Relaxed structures from a DFT study of AlCl3 adsorbed on bare wurtzite ZnO(10-10)

They can include metastable forms and reference structures, such as a clean host or a free molecule. Learned potentials proposed many of the starting structures, and made any amorphous part.

A slab (AlCl3O64Zn64), relaxed in r2SCAN+rVV10 with the first 64 atoms held:
132
Lattice="12.9027 0 0 0 10.3924 0 0 0 30" pbc="T T F"
O 1.611 1.972 5
O 4.837 1.972 5
O 8.062 1.972 5
O 11.288 1.972 5
O 1.611 7.168 5
O 4.837 7.168 5
O 8.062 7.168 5
O 11.288 7.168 5
Zn 1.607 0.163 5.344
Zn 4.833 0.163 5.344
Zn 8.059 0.163 5.344
Zn 11.284 0.163 5.344
Zn 1.607 5.359 5.344
Zn 4.833 5.359 5.344
Zn 8.059 5.359 5.344
Zn 11.284 5.359 5.344
Zn 3.224 2.578 5.815
Zn 6.45 2.578 5.815
Zn 9.675 2.578 5.815
Zn 12.901 2.578 5.815
Zn 3.224 7.774 5.815
Zn 6.45 7.774 5.815
Zn 9.675 7.774 5.815
Zn 12.901 7.774 5.815
O 3.22 4.541 5.964
O 6.446 4.541 5.964
O 9.671 4.541 5.964
O 12.897 4.541 5.964
O 3.22 9.737 5.964
O 6.446 9.737 5.964
O 9.671 9.737 5.964
O 12.897 9.737 5.964
O 0.003 1.941 7.765
O 3.228 1.941 7.765
O 6.454 1.941 7.765
O 9.68 1.941 7.765
O 0.003 7.137 7.765
O 3.228 7.137 7.765
O 6.454 7.137 7.765
O 9.68 7.137 7.765
Zn -0.001 5.179 7.878
Zn 3.225 5.179 7.878
Zn 6.45 5.179 7.878
Zn 9.676 5.179 7.878
Zn -0.001 10.376 7.878
Zn 3.225 10.376 7.878
Zn 6.45 10.376 7.878
Zn 9.676 10.376 7.878
Zn 1.616 2.556 8.675
Zn 4.841 2.556 8.675
Zn 8.067 2.556 8.675
Zn 11.293 2.556 8.675
Zn 1.616 7.752 8.675
Zn 4.841 7.752 8.675
Zn 8.067 7.752 8.675
Zn 11.293 7.752 8.675
O 1.612 4.53 8.758
O 4.838 4.53 8.758
O 8.064 4.53 8.758
O 11.289 4.53 8.758
O 1.612 9.726 8.758
O 4.838 9.726 8.758
O 8.064 9.726 8.758
O 11.289 9.726 8.758
O 1.652 7.125 10.546
O 11.255 7.125 10.547
Zn 11.212 0 10.574
O 4.817 1.938 10.575
O 8.09 1.938 10.576
O 1.597 1.958 10.576
O 11.308 1.959 10.577
Zn 1.641 5.154 10.633
Zn 4.84 5.164 10.642
Zn 8.062 5.162 10.642
Zn 11.262 5.154 10.633
O 8.073 7.148 10.58
O 4.825 7.15 10.583
Zn 1.691 10.391 10.575
Zn 4.831 10.356 10.662
Zn 8.075 10.356 10.663
O -0.001 9.644 11.255
Zn 6.453 2.571 11.446
Zn 0.004 7.678 11.402
Zn 6.449 7.79 11.448
Zn 3.201 2.597 11.505
Zn 9.706 2.595 11.508
Zn 0.002 2.673 11.495
O 6.451 4.536 11.54
O 0 4.605 11.517
Zn 3.212 7.78 11.5
Zn 9.687 7.781 11.487
O 3.237 4.559 11.563
O 9.666 4.557 11.561
O 3.205 9.747 11.609
O 6.453 9.749 11.573
O 9.701 9.748 11.615
Zn -0.001 0.154 12.874
O 0.004 7.103 13.292
O 6.453 1.947 13.373
O 0 1.997 13.375
O 3.185 1.956 13.39
O 9.723 1.954 13.395
O 3.159 7.185 13.442
O 6.448 7.153 13.37
O 9.731 7.179 13.426
Zn 3.163 0.014 13.549
Zn 0 5.106 13.492
Zn 3.192 5.171 13.516
Zn 6.451 5.171 13.488
Zn 9.71 5.167 13.514
Zn 6.453 10.375 13.538
Zn 9.744 0.014 13.556
Zn 4.817 2.76 13.974
Zn 8.088 2.759 13.975
Zn 4.827 7.946 13.992
Zn 8.069 7.947 13.988
Zn 1.526 7.889 14.135
Zn 11.366 7.894 14.078
O 1.337 9.819 14.19
O 11.573 9.807 14.209
O 1.605 4.54 14.312
O 11.297 4.539 14.313
O 4.832 4.582 14.289
O 8.07 4.58 14.289
O 4.792 9.768 14.307
O 8.115 9.768 14.31
Zn 1.611 2.671 14.376
Zn 11.298 2.671 14.38
Al 0.015 10.262 15.43
Cl 1.595 1.343 16.32
Cl 11.337 1.337 16.326
Cl 0.072 8.284 16.449
